Relaxed point defects in Ir2SbAsS2 (R3)

Each is one defect in a periodic cell, named by the atoms that it adds and removes. Nearby atoms may have rearranged, and its site needn't be the most stable one. Unless it was free, the lattice is the bulk crystal's, which may come from another functional.

One Ir vacancy (As16Ir31S32Sb16, charge +1), relaxed in r2SCAN+rVV10:
95
Lattice="-8.3826 -4.8397 6.8461 0 9.6794 6.8461 -8.3826 4.8397 -6.8461" pbc="T T T"
Ir -8.328 2.42 -3.38
Ir -10.51 6.001 -3.381
Ir -6.316 6.1 -3.377
S -8.386 4.839 -2.931
As -10.491 2.392 -2.125
As -5.208 4.242 -2.118
As -9.457 7.889 -2.121
S -7.222 1.711 -1.349
S -11.671 5.39 -1.348
S -6.258 7.412 -1.349
Sb -8.383 4.838 -0.492
Ir -12.543 0.1 -0.042
Ir -4.134 0.094 -0.021
Ir -14.618 3.529 -0.021
Ir -6.259 3.5 -0.013
Ir -2.205 3.612 -0.036
Ir -10.601 3.661 -0.013
Ir -8.292 7.347 -0.016
Ir -10.413 10.802 -0.04
Ir -6.401 10.893 -0.021
S -12.579 2.426 0.568
S -4.198 2.41 0.569
S -8.376 9.675 0.568
Sb -6.303 -0.053 1.301
Sb -14.751 -0.044 1.263
Sb -9.394 1.849 1.307
Sb -0.968 1.779 1.261
Sb -13.668 5.484 1.305
Sb -5.296 5.454 1.305
Sb -10.465 7.211 1.305
Sb -5.182 9.095 1.304
Sb -9.442 12.782 1.265
S -11.525 -0.607 2.132
S -3.109 -0.599 2.116
S -15.726 2.993 2.118
S -7.357 2.997 2.145
S -2.101 4.847 2.134
S -10.49 4.867 2.141
S -7.307 6.648 2.142
S -11.532 10.275 2.133
S -6.313 12.127 2.117
As -12.577 2.417 2.962
As -4.192 2.418 2.962
As -8.386 9.682 2.961
Ir -8.386 4.838 3.407
Ir -8.343 -2.444 3.504
Ir -10.529 1.164 3.492
Ir -6.3 1.267 3.489
Ir -12.518 4.82 3.487
Ir -4.134 4.821 3.49
Ir -14.714 8.444 3.508
Ir -6.335 8.431 3.486
Ir -10.493 8.531 3.493
Ir -2.1 8.519 3.51
S -8.389 0 3.893
S -12.572 7.258 3.895
S -4.197 7.253 3.894
As -10.498 -2.502 4.72
As -5.184 -0.569 4.721
As -9.469 3.051 4.732
As -14.667 4.78 4.718
As -6.296 4.799 4.731
As -9.391 6.67 4.734
As -0.968 6.682 4.719
As -13.693 10.341 4.718
As -5.299 10.313 4.723
S -7.171 -3.064 5.524
S -11.673 0.507 5.508
S -6.277 2.595 5.505
S -11.385 4.131 5.503
S -2.995 4.155 5.501
S -15.841 7.741 5.534
S -7.495 7.783 5.502
S -2.132 9.846 5.537
S -10.491 9.851 5.505
Sb -8.38 0.004 6.332
Sb -12.572 7.25 6.333
Sb -4.202 7.261 6.332
Ir -12.566 2.4 6.702
Ir -4.183 2.436 6.698
Ir -8.409 9.677 6.699
Ir -8.301 2.513 6.839
Ir -10.441 5.921 6.841
Ir -6.415 6.077 6.84
S -8.384 4.837 7.436
Sb -10.468 2.362 8.157
Sb -5.192 4.276 8.154
Sb -9.497 7.883 8.154
S -7.302 1.818 8.99
S -11.539 5.411 8.993
S -6.313 7.289 8.988
As -8.386 4.837 9.849
Ir -8.377 -0.023 10.237
Ir -12.597 7.263 10.24
Ir -4.179 7.275 10.236

One Ir vacancy (As16Ir31S32Sb16, charge +3), loosely relaxed in r2SCAN+rVV10:
95
Lattice="-8.3826 -4.8397 6.8461 0 9.6794 6.8461 -8.3826 4.8397 -6.8461" pbc="T T T"
Ir -8.332 2.421 -3.364
Ir -10.499 6.006 -3.361
Ir -6.308 6.091 -3.362
S -8.381 4.84 -2.934
As -10.479 2.422 -2.123
As -5.229 4.233 -2.12
As -9.433 7.874 -2.12
S -7.194 1.735 -1.353
S -6.287 7.426 -1.354
S -11.66 5.361 -1.347
Sb -8.38 4.84 -0.478
Ir -12.487 0.101 -0.019
Ir -4.101 0.104 -0.021
Ir -14.62 3.494 -0.019
Ir -6.25 3.491 0.001
Ir -10.611 3.668 0.006
Ir -2.226 3.652 -0.016
Ir -8.28 7.359 -0.001
Ir -10.43 10.767 -0.018
Ir -6.423 10.917 -0.021
S -12.575 2.415 0.566
S -4.186 2.415 0.567
S -8.383 9.685 0.563
Sb -14.674 -0.054 1.287
Sb -6.278 -0.054 1.281
Sb -0.992 1.839 1.291
Sb -9.332 1.892 1.32
Sb -13.674 5.465 1.28
Sb -5.35 5.488 1.314
Sb -10.453 7.146 1.317
Sb -5.189 9.113 1.276
Sb -9.479 12.74 1.29
S -11.519 -0.61 2.117
S -3.109 -0.606 2.135
S -15.734 2.991 2.137
S -2.094 4.849 2.121
S -11.529 10.281 2.12
S -6.301 12.131 2.136
S -7.289 2.966 2.17
S -10.543 4.832 2.171
S -7.304 6.721 2.166
As -12.608 2.412 2.947
As -8.37 9.716 2.945
As -4.163 2.393 2.95
Ir -8.325 -2.451 3.472
Ir -10.545 1.141 3.466
Ir -6.28 1.239 3.479
Ir -12.55 4.822 3.473
Ir -4.099 4.818 3.466
Ir -14.724 8.436 3.471
Ir -6.311 8.462 3.473
Ir -2.097 8.538 3.473
Ir -10.502 8.565 3.47
S -8.369 -0.024 3.879
S -12.599 7.26 3.877
S -4.177 7.282 3.878
As -10.484 -2.461 4.72
As -5.179 -0.601 4.726
As -14.693 4.796 4.72
As -1.002 6.672 4.718
As -13.659 10.315 4.721
As -5.267 10.336 4.722
As -9.682 2.801 4.886
As -5.967 4.74 4.887
As -9.499 6.992 4.893
S -7.19 -3.122 5.483
S -11.718 0.476 5.494
S -6.284 2.543 5.469
S -2.937 4.131 5.496
S -11.42 4.173 5.465
S -15.869 7.785 5.483
S -7.436 7.808 5.464
S -10.488 9.917 5.496
S -2.084 9.855 5.484
Sb -8.375 -0.043 6.325
Sb -12.609 7.277 6.323
Sb -4.156 7.283 6.325
Ir -12.575 2.411 6.677
Ir -4.18 2.422 6.684
Ir -8.386 9.685 6.681
Ir -8.316 2.511 6.789
Ir -10.427 5.945 6.789
Ir -6.404 6.063 6.792
S -8.381 4.839 7.424
Sb -10.495 2.351 8.159
Sb -5.164 4.26 8.16
Sb -9.483 7.917 8.16
S -7.326 1.804 8.965
S -11.534 5.445 8.961
S -6.28 7.272 8.967
As -8.381 4.839 9.817
Ir -8.388 -0.005 10.238
Ir -12.575 7.27 10.234
Ir -4.181 7.258 10.24
Ir -8.383 4.839 13.513

One Ir vacancy (As16Ir31S32Sb16, charge -1, atomic moments summing to 1.5 μB), loosely relaxed in r2SCAN+rVV10:
95
Lattice="-8.3826 -4.8397 6.8461 0 9.6794 6.8461 -8.3826 4.8397 -6.8461" pbc="T T T"
Ir -8.34 2.412 -3.38
Ir -10.509 6.01 -3.378
Ir -6.307 6.092 -3.378
S -8.385 4.838 -2.947
As -10.485 2.386 -2.131
As -5.206 4.25 -2.128
As -9.465 7.886 -2.13
S -7.209 1.719 -1.35
S -6.271 7.419 -1.351
S -11.674 5.376 -1.348
Sb -8.382 4.838 -0.506
Ir -12.527 0.097 -0.015
Ir -4.133 0.097 -0.024
Ir -14.614 3.525 -0.024
Ir -6.252 3.503 -0.013
Ir -2.206 3.622 -0.012
Ir -10.601 3.658 -0.013
Ir -8.297 7.351 -0.016
Ir -10.421 10.794 -0.014
Ir -6.406 10.891 -0.021
S -12.579 2.42 0.572
S -4.191 2.414 0.573
S -8.382 9.679 0.572
Sb -14.788 -0.03 1.222
Sb -0.964 1.732 1.224
Sb -9.405 12.815 1.223
Sb -6.294 -0.055 1.302
Sb -9.391 1.848 1.303
Sb -13.675 5.475 1.305
Sb -5.295 5.459 1.303
Sb -10.47 7.209 1.299
Sb -5.188 9.102 1.306
S -11.522 -0.603 2.136
S -3.098 -0.615 2.12
S -15.749 2.988 2.122
S -7.355 2.999 2.144
S -2.103 4.845 2.134
S -10.493 4.866 2.143
S -7.308 6.652 2.142
S -11.528 10.275 2.137
S -6.308 12.144 2.122
As -12.586 2.413 2.962
As -4.183 2.414 2.963
As -8.385 9.69 2.961
Ir -8.386 4.839 3.409
Ir -8.338 -2.441 3.495
Ir -10.528 1.172 3.49
Ir -6.299 1.267 3.49
Ir -12.524 4.819 3.49
Ir -4.136 4.818 3.487
Ir -14.713 8.44 3.497
Ir -6.333 8.434 3.489
Ir -10.486 8.526 3.487
Ir -2.105 8.523 3.503
S -8.391 -0.003 3.899
S -12.574 7.262 3.9
S -4.192 7.254 3.899
As -10.495 -2.501 4.734
As -5.185 -0.578 4.724
As -9.471 3.051 4.736
As -14.679 4.784 4.722
As -6.292 4.799 4.731
As -9.392 6.672 4.737
As -0.969 6.684 4.735
As -13.691 10.338 4.735
As -5.292 10.32 4.726
S -7.175 -3.078 5.516
S -11.677 0.514 5.504
S -6.277 2.593 5.504
S -11.389 4.133 5.503
S -2.996 4.146 5.5
S -15.849 7.75 5.523
S -7.492 7.786 5.503
S -2.123 9.85 5.528
S -10.482 9.851 5.5
Sb -8.38 -0.006 6.342
Sb -12.581 7.257 6.343
Sb -4.19 7.262 6.341
Ir -12.572 2.408 6.704
Ir -4.189 2.428 6.7
Ir -8.398 9.677 6.698
Ir -8.299 2.51 6.84
Ir -10.445 5.923 6.84
Ir -6.412 6.078 6.838
S -8.384 4.837 7.437
Sb -10.47 2.359 8.159
Sb -5.187 4.277 8.156
Sb -9.499 7.887 8.156
S -7.306 1.813 8.992
S -11.543 5.416 8.994
S -6.304 7.287 8.99
As -8.386 4.837 9.853
Ir -8.385 -0.017 10.243
Ir -12.591 7.265 10.245
Ir -4.182 7.266 10.245

One Ir vacancy (As16Ir31S32Sb16, charge -3), loosely relaxed in r2SCAN+rVV10:
95
Lattice="-8.3826 -4.8397 6.8461 0 9.6794 6.8461 -8.3826 4.8397 -6.8461" pbc="T T T"
Ir -8.331 2.4 -3.362
Ir -10.52 6.016 -3.361
Ir -6.29 6.107 -3.359
S -8.38 4.839 -2.936
As -10.483 2.379 -2.117
As -5.19 4.255 -2.115
As -9.471 7.896 -2.116
S -7.196 1.72 -1.348
S -11.676 5.37 -1.345
S -6.273 7.432 -1.348
Sb -8.38 4.84 -0.478
Ir -12.491 0.085 -0.024
Ir -4.105 0.094 -0.01
Ir -14.629 3.51 -0.008
Ir -6.242 3.497 -0.024
Ir -10.612 3.66 -0.019
Ir -2.21 3.656 -0.02
Ir -8.29 7.364 -0.026
Ir -10.44 10.78 -0.024
Ir -6.407 10.919 -0.009
S -12.567 2.413 0.576
S -4.187 2.425 0.576
S -8.386 9.68 0.574
Sb -14.659 -0.057 1.301
Sb -6.292 -0.053 1.294
Sb -9.345 1.886 1.335
Sb -0.996 1.853 1.301
Sb -13.667 5.478 1.296
Sb -5.339 5.478 1.334
Sb -10.456 7.162 1.334
Sb -5.181 9.1 1.293
Sb -9.486 12.731 1.301
S -11.504 -0.626 2.123
S -3.118 -0.606 2.143
S -15.729 3.003 2.144
S -7.292 2.979 2.121
S -10.533 4.831 2.124
S -2.087 4.869 2.125
S -7.313 6.718 2.115
S -11.551 10.28 2.121
S -6.296 12.123 2.144
As -12.561 2.419 2.978
As -4.193 2.428 2.981
As -8.386 9.674 2.979
Ir -8.336 -2.431 3.482
Ir -10.521 1.162 3.508
Ir -6.287 1.247 3.476
Ir -12.538 4.822 3.471
Ir -4.13 4.823 3.508
Ir -14.701 8.435 3.483
Ir -10.493 8.537 3.507
Ir -6.315 8.453 3.469
Ir -2.107 8.517 3.485
S -8.384 0.002 3.893
S -12.566 7.262 3.894
S -4.192 7.255 3.894
As -10.485 -2.458 4.721
As -5.197 -0.58 4.733
As -9.413 3.071 4.663
As -14.667 4.802 4.729
As -6.336 4.833 4.66
As -9.397 6.62 4.664
As -0.998 6.672 4.72
As -13.656 10.315 4.721
As -5.28 10.308 4.733
S -7.193 -3.114 5.494
S -11.672 0.522 5.5
S -6.268 2.629 5.485
S -11.352 4.111 5.481
S -2.998 4.148 5.499
S -15.861 7.787 5.497
S -7.525 7.775 5.481
S -2.085 9.848 5.497
S -10.471 9.854 5.498
Sb -8.377 0.012 6.332
Sb -12.557 7.247 6.334
Sb -4.206 7.256 6.333
Ir -12.583 2.405 6.697
Ir -4.176 2.419 6.698
Ir -8.39 9.692 6.698
Ir -8.312 2.505 6.829
Ir -10.433 5.938 6.833
Ir -6.401 6.067 6.828
S -8.38 4.836 7.398
Sb -10.475 2.364 8.131
Sb -5.187 4.271 8.13
Sb -9.486 7.889 8.129
S -7.294 1.814 8.995
S -11.543 5.411 8.999
S -6.305 7.294 8.996
As -8.38 4.839 9.795
Ir -8.373 -0.001 10.253
Ir -12.576 7.254 10.256
Ir -4.194 7.268 10.255
Ir -8.38 4.841 13.543

One Ir vacancy (As16Ir31S32Sb16, charge +2, atomic moments summing to 0.8 μB), loosely relaxed in r2SCAN+rVV10:
95
Lattice="-8.3826 -4.8397 6.8461 0 9.6794 6.8461 -8.3826 4.8397 -6.8461" pbc="T T T"
Ir -8.325 2.42 -3.385
Ir -10.507 5.988 -3.385
Ir -6.323 6.103 -3.386
S -8.383 4.836 -2.938
As -10.486 2.395 -2.123
As -5.21 4.245 -2.123
As -9.459 7.887 -2.127
S -7.222 1.71 -1.353
S -11.671 5.395 -1.352
S -6.26 7.41 -1.352
Sb -8.387 4.834 -0.497
Ir -12.525 0.104 -0.044
Ir -4.133 0.094 -0.019
Ir -14.616 3.529 -0.02
Ir -6.261 3.501 -0.019
Ir -2.216 3.626 -0.043
Ir -10.609 3.669 -0.015
Ir -8.293 7.342 -0.021
Ir -10.417 10.785 -0.041
Ir -6.401 10.891 -0.013
S -12.576 2.43 0.569
S -4.203 2.415 0.567
S -8.376 9.665 0.57
Sb -6.305 -0.054 1.301
Sb -14.716 -0.049 1.259
Sb -0.989 1.821 1.266
Sb -9.393 1.857 1.305
Sb -13.667 5.488 1.305
Sb -5.297 5.456 1.303
Sb -10.464 7.21 1.306
Sb -5.178 9.087 1.307
Sb -9.459 12.754 1.258
S -11.516 -0.605 2.137
S -3.114 -0.603 2.108
S -15.723 2.997 2.109
S -7.354 2.998 2.142
S -10.493 4.869 2.145
S -2.107 4.857 2.139
S -7.307 6.647 2.142
S -11.535 10.268 2.137
S -6.312 12.122 2.113
As -12.575 2.417 2.962
As -4.19 2.417 2.958
As -8.386 9.674 2.962
Ir -8.387 4.839 3.402
Ir -8.344 -2.443 3.514
Ir -10.525 1.169 3.491
Ir -6.299 1.27 3.488
Ir -12.523 4.819 3.488
Ir -4.138 4.819 3.49
Ir -14.714 8.446 3.52
Ir -6.333 8.428 3.49
Ir -10.496 8.529 3.497
Ir -2.095 8.516 3.518
S -8.389 0.005 3.894
S -12.571 7.256 3.897
S -4.194 7.251 3.894
As -10.5 -2.499 4.724
As -5.181 -0.566 4.717
As -9.469 3.056 4.735
As -14.67 4.774 4.718
As -6.297 4.801 4.732
As -9.391 6.667 4.738
As -0.968 6.675 4.725
As -13.685 10.345 4.723
As -5.3 10.315 4.718
S -7.162 -3.056 5.534
S -11.678 0.515 5.499
S -6.276 2.598 5.503
S -11.387 4.135 5.5
S -3.001 4.146 5.496
S -15.829 7.72 5.536
S -7.494 7.781 5.505
S -2.151 9.844 5.543
S -10.484 9.853 5.503
Sb -8.382 0.007 6.332
Sb -12.566 7.252 6.336
Sb -4.203 7.255 6.332
Ir -12.568 2.401 6.695
Ir -4.184 2.435 6.697
Ir -8.408 9.68 6.696
Ir -8.294 2.517 6.842
Ir -10.438 5.918 6.849
Ir -6.421 6.076 6.847
S -8.385 4.837 7.442
Sb -10.468 2.366 8.152
Sb -5.195 4.273 8.157
Sb -9.493 7.886 8.154
S -7.301 1.82 8.994
S -11.537 5.406 8.999
S -6.316 7.29 8.994
As -8.385 4.838 9.856
Ir -8.38 -0.026 10.231
Ir -12.597 7.266 10.236
Ir -4.174 7.277 10.234

One Ir vacancy (As16Ir31S32Sb16, charge -2, atomic moments summing to 0.8 μB), loosely relaxed in r2SCAN+rVV10:
95
Lattice="-8.3826 -4.8397 6.8461 0 9.6794 6.8461 -8.3826 4.8397 -6.8461" pbc="T T T"
Ir -8.355 2.406 -3.384
Ir -10.498 5.999 -3.387
Ir -6.289 6.094 -3.367
S -8.378 4.825 -2.957
As -10.488 2.382 -2.138
As -5.202 4.253 -2.132
As -9.466 7.876 -2.136
S -7.2 1.721 -1.353
S -11.672 5.373 -1.353
S -6.276 7.429 -1.34
Sb -8.379 4.836 -0.515
Ir -12.52 0.103 0.004
Ir -4.132 0.095 -0.032
Ir -14.609 3.531 -0.022
Ir -6.246 3.504 -0.013
Ir -2.195 3.612 -0.009
Ir -10.601 3.658 -0.016
Ir -8.299 7.349 -0.014
Ir -10.435 10.771 0.01
Ir -6.409 10.898 -0.016
S -12.575 2.422 0.576
S -4.184 2.41 0.569
S -8.387 9.679 0.577
Sb -14.808 0.014 1.204
Sb -0.935 1.696 1.205
Sb -9.409 12.824 1.191
Sb -6.288 -0.055 1.297
Sb -9.388 1.849 1.299
Sb -13.677 5.476 1.314
Sb -5.294 5.461 1.301
Sb -10.474 7.209 1.298
Sb -5.191 9.107 1.309
S -11.524 -0.594 2.133
S -3.106 -0.637 2.127
S -15.747 2.987 2.132
S -7.35 2.999 2.142
S -2.1 4.836 2.135
S -10.494 4.866 2.144
S -7.309 6.651 2.142
S -11.534 10.268 2.144
S -6.319 12.165 2.114
As -12.584 2.415 2.968
As -4.174 2.401 2.956
As -8.387 9.693 2.961
Ir -8.384 4.838 3.411
Ir -0.005 4.826 3.405
Ir -8.339 -2.431 3.478
Ir -10.523 1.176 3.489
Ir -6.296 1.264 3.488
Ir -12.524 4.822 3.497
Ir -4.138 4.805 3.48
Ir -14.721 8.439 3.504
Ir -6.333 8.433 3.491
Ir -10.487 8.524 3.488
Ir -2.104 8.521 3.504
S -8.388 -0.002 3.897
S -4.189 7.249 3.904
S -12.578 7.267 3.909
As -10.499 -2.497 4.724
As -5.185 -0.584 4.723
As -9.469 3.051 4.737
As -14.682 4.789 4.731
As -6.29 4.797 4.731
As -9.392 6.673 4.738
As -13.699 10.34 4.745
As -5.289 10.324 4.721
As -0.974 6.682 4.759
S -7.183 -3.061 5.492
S -11.672 0.513 5.507
S -6.277 2.588 5.502
S -11.388 4.135 5.506
S -3 4.129 5.489
S -15.852 7.768 5.543
S -7.491 7.787 5.503
S -10.479 9.854 5.497
S -2.119 9.865 5.518
Sb -8.378 -0.009 6.343
Sb -4.183 7.256 6.35
Sb -12.586 7.268 6.354
Ir -12.57 2.412 6.708
Ir -4.193 2.421 6.701
Ir -8.394 9.679 6.696
Ir -8.299 2.507 6.84
Ir -10.449 5.925 6.838
Ir -6.411 6.077 6.837
S -8.386 4.836 7.437
Sb -9.505 7.893 8.149
Sb -10.47 2.353 8.164
Sb -5.19 4.273 8.162
S -7.312 1.811 8.997
S -11.545 5.418 8.994
S -6.304 7.288 8.985
As -8.387 4.842 9.853
Ir -12.595 7.273 10.237
Ir -4.194 7.26 10.25

One Sb vacancy (As16Ir32S32Sb15, charge +1), loosely relaxed in r2SCAN+rVV10:
95
Lattice="-8.3826 -4.8397 6.8461 0 9.6794 6.8461 -8.3826 4.8397 -6.8461" pbc="T T T"
Ir -8.327 2.414 -3.374
Ir -10.525 5.998 -3.371
Ir -6.276 6.104 -3.31
S -8.376 4.823 -2.985
As -10.496 2.381 -2.126
As -5.198 4.245 -2.087
As -9.47 7.882 -2.14
S -7.21 1.716 -1.355
S -11.679 5.359 -1.352
S -6.241 7.393 -1.393
Sb -8.39 4.82 -0.531
Ir -8.283 7.335 -0.051
Ir -12.444 0.093 -0.049
Ir -4.093 0.088 -0.013
Ir -14.63 3.493 -0.008
Ir -6.26 3.499 -0.006
Ir -10.613 3.651 -0.01
Ir -2.217 3.663 -0.002
Ir -10.433 10.754 -0.022
Ir -6.411 10.948 -0.007
S -12.606 2.384 0.601
S -4.194 2.418 0.581
S -8.369 9.673 0.567
Sb -6.295 -0.05 1.282
Sb -9.395 1.85 1.312
Sb -1.001 1.84 1.292
Sb -13.674 5.465 1.29
Sb -5.301 5.465 1.3
Sb -10.459 7.214 1.289
Sb -5.2 9.138 1.303
Sb -9.484 12.712 1.286
S -3.122 -0.615 2.137
S -15.713 2.946 2.126
S -7.359 2.997 2.143
S -10.491 4.872 2.13
S -2.107 4.876 2.141
S -7.308 6.653 2.133
S -11.54 10.26 2.13
S -6.312 12.4 2.061
S -11.536 -0.6 2.156
As -12.56 2.424 2.99
As -4.194 2.416 2.968
As -8.373 9.696 2.963
Ir -12.595 -2.397 3.404
Ir -8.386 4.838 3.402
Ir -8.328 -2.446 3.498
Ir -10.522 1.168 3.503
Ir -6.303 1.262 3.483
Ir -12.522 4.827 3.481
Ir -4.14 4.82 3.484
Ir -14.696 8.421 3.479
Ir -6.332 8.438 3.483
Ir -10.498 8.524 3.496
Ir -2.089 8.528 3.519
S -8.383 -0.006 3.902
S -12.571 7.246 3.89
S -4.194 7.259 3.897
As -10.487 -2.456 4.737
As -5.202 -0.589 4.728
As -9.467 3.055 4.732
As -14.673 4.803 4.719
As -6.296 4.799 4.724
As -9.389 6.668 4.735
As -0.988 6.659 4.731
As -13.639 10.309 4.705
As -5.287 10.326 4.712
S -7.159 -3.159 5.539
S -11.665 0.522 5.517
S -6.28 2.587 5.498
S -11.383 4.146 5.498
S -2.999 4.133 5.485
S -15.847 7.781 5.493
S -7.493 7.785 5.498
S -10.532 9.824 5.495
S -2.073 9.837 5.554
Sb -8.375 -0.005 6.345
Sb -12.567 7.254 6.346
Sb -4.188 7.252 6.336
Ir -12.589 2.418 6.685
Ir -4.185 2.417 6.685
Ir -8.425 9.672 6.694
Ir -8.302 2.513 6.837
Ir -10.442 5.923 6.847
Ir -6.412 6.076 6.835
S -8.379 4.839 7.427
Sb -5.185 4.265 8.137
Sb -10.484 2.383 8.155
Sb -9.507 7.887 8.168
S -7.304 1.809 8.98
S -11.544 5.426 9.004
S -6.31 7.292 8.982
As -8.368 4.835 9.821
Ir -8.379 -0.012 10.241
Ir -4.194 7.265 10.242
Ir -8.432 4.825 13.492

One Sb vacancy (As16Ir32S32Sb15, charge +3), loosely relaxed in r2SCAN+rVV10:
95
Lattice="-8.3826 -4.8397 6.8461 0 9.6794 6.8461 -8.3826 4.8397 -6.8461" pbc="T T T"
Ir -10.522 5.992 -3.38
Ir -6.281 6.145 -3.292
S -8.375 4.831 -2.994
As -10.495 2.393 -2.133
As -5.216 4.271 -2.073
As -9.472 7.886 -2.143
S -11.679 5.362 -1.358
S -6.243 7.41 -1.378
S -7.209 1.711 -1.344
Sb -8.389 4.824 -0.528
Ir -12.41 0.13 -0.068
Ir -8.277 7.344 -0.053
Ir -4.088 0.088 -0.012
Ir -14.629 3.498 -0.006
Ir -6.264 3.496 -0.006
Ir -10.611 3.656 -0.013
Ir -2.221 3.667 -0.01
Ir -10.436 10.749 -0.025
Ir -6.413 11.046 0.089
S -12.61 2.397 0.609
S -4.196 2.42 0.585
S -8.379 9.678 0.573
Sb -6.294 -0.051 1.291
Sb -1.004 1.847 1.283
Sb -9.396 1.855 1.314
Sb -13.672 5.471 1.292
Sb -5.302 5.461 1.301
Sb -10.464 7.21 1.284
Sb -5.182 9.102 1.313
Sb -9.494 12.721 1.262
S -3.121 -0.612 2.132
S -15.715 2.952 2.123
S -7.357 2.995 2.146
S -10.493 4.871 2.127
S -2.107 4.872 2.138
S -7.311 6.648 2.132
S -11.542 10.256 2.127
S -11.534 -0.579 2.161
S -6.302 12.068 2.174
As -12.56 2.445 2.999
As -4.195 2.414 2.969
As -8.391 9.653 2.963
Ir -8.387 4.834 3.397
Ir -8.259 12.085 3.428
Ir -4.278 12.14 3.36
Ir -8.331 -2.444 3.497
Ir -10.529 1.173 3.51
Ir -6.304 1.263 3.485
Ir -12.518 4.846 3.49
Ir -4.139 4.817 3.482
Ir -14.687 8.42 3.484
Ir -6.336 8.424 3.489
Ir -10.501 8.521 3.497
Ir -2.088 8.527 3.516
S -8.387 -0.002 3.901
S -12.57 7.254 3.891
S -4.192 7.257 3.897
As -10.493 -2.452 4.731
As -5.2 -0.589 4.727
As -9.462 3.057 4.732
As -14.676 4.817 4.722
As -6.299 4.799 4.724
As -1 6.644 4.726
As -9.387 6.66 4.733
As -13.629 10.322 4.694
As -5.294 10.3 4.743
S -7.149 -3.155 5.539
S -11.666 0.525 5.522
S -6.28 2.587 5.496
S -3.004 4.129 5.482
S -11.375 4.152 5.497
S -15.843 7.779 5.463
S -7.496 7.786 5.501
S -10.512 9.827 5.48
S -2.09 9.835 5.546
Sb -8.376 0 6.344
Sb -4.195 7.247 6.339
Sb -12.537 7.289 6.345
Ir -12.593 2.422 6.674
Ir -4.188 2.417 6.679
Ir -8.426 9.676 6.696
Ir -8.296 2.516 6.836
Ir -6.42 6.078 6.835
Ir -10.442 5.925 6.851
S -8.381 4.839 7.424
Sb -10.477 2.376 8.147
Sb -5.189 4.267 8.131
Sb -9.503 7.889 8.169
S -7.301 1.815 8.978
S -11.537 5.422 8.998
S -6.315 7.291 8.984
As -8.366 4.84 9.814
Ir -8.383 -0.007 10.236
Ir -4.19 7.273 10.227
Ir -8.444 4.838 13.454

One Sb vacancy (As16Ir32S32Sb15, charge -1, atomic moments summing to 1.5 μB), loosely relaxed in r2SCAN+rVV10:
95
Lattice="-8.3826 -4.8397 6.8461 0 9.6794 6.8461 -8.3826 4.8397 -6.8461" pbc="T T T"
Ir -8.329 2.399 -3.365
Ir -10.51 6.005 -3.371
Ir -6.281 6.099 -3.335
S -8.35 4.831 -2.993
As -10.491 2.377 -2.128
As -5.207 4.249 -2.129
As -9.458 7.883 -2.128
S -7.203 1.717 -1.356
S -11.674 5.362 -1.354
S -6.272 7.412 -1.361
Sb -8.382 4.834 -0.539
Ir -12.5 0.102 -0.026
Ir -4.094 0.09 -0.021
Ir -14.629 3.499 -0.014
Ir -6.251 3.502 -0.019
Ir -10.606 3.654 -0.02
Ir -2.211 3.654 -0.005
Ir -8.297 7.348 -0.018
Ir -10.429 10.766 -0.012
Ir -6.417 10.936 -0.004
S -12.597 2.396 0.584
S -4.187 2.417 0.572
S -8.373 9.68 0.58
Sb -6.287 -0.052 1.282
Sb -0.97 1.825 1.286
Sb -9.394 1.853 1.306
Sb -13.674 5.46 1.295
Sb -5.298 5.465 1.296
Sb -10.469 7.209 1.302
Sb -5.207 9.131 1.303
Sb -9.444 12.731 1.285
S -11.554 -0.59 2.136
S -3.103 -0.616 2.132
S -15.701 2.947 2.131
S -7.354 2.999 2.139
S -10.495 4.865 2.136
S -2.101 4.863 2.14
S -7.308 6.65 2.139
S -11.539 10.263 2.138
S -6.314 12.331 2.083
As -12.584 2.401 2.977
As -4.183 2.413 2.963
As -8.379 9.689 2.974
Ir -8.388 4.837 3.407
Ir -8.337 -2.44 3.491
Ir -10.524 1.172 3.492
Ir -6.296 1.26 3.479
Ir -12.525 4.815 3.482
Ir -4.137 4.818 3.482
Ir -14.705 8.427 3.479
Ir -6.333 8.432 3.489
Ir -10.503 8.528 3.503
Ir -2.094 8.524 3.501
S -8.383 -0.006 3.899
S -12.582 7.247 3.902
S -4.19 7.258 3.896
As -10.496 -2.462 4.728
As -5.197 -0.59 4.728
As -9.474 3.051 4.732
As -14.674 4.794 4.739
As -6.294 4.799 4.724
As -9.397 6.672 4.734
As -0.982 6.664 4.732
As -13.658 10.31 4.723
As -5.282 10.325 4.712
S -7.176 -3.14 5.519
S -11.679 0.518 5.505
S -6.278 2.587 5.494
S -11.392 4.142 5.498
S -2.994 4.135 5.492
S -15.843 7.793 5.502
S -7.496 7.787 5.502
S -10.531 9.838 5.518
S -2.061 9.843 5.527
Sb -8.377 -0.006 6.342
Sb -4.184 7.256 6.338
Sb -12.59 7.271 6.359
Ir -12.583 2.425 6.7
Ir -4.189 2.417 6.691
Ir -8.415 9.678 6.695
Ir -8.299 2.51 6.835
Ir -10.452 5.931 6.84
Ir -6.411 6.078 6.832
S -8.386 4.84 7.423
Sb -10.479 2.368 8.15
Sb -5.186 4.269 8.142
Sb -9.52 7.897 8.165
S -7.303 1.804 8.983
S -11.548 5.42 8.994
S -6.308 7.291 8.983
As -8.375 4.84 9.819
Ir -8.373 -0.014 10.247
Ir -12.592 7.269 10.242
Ir -4.196 7.262 10.244
Ir -8.378 4.828 13.497
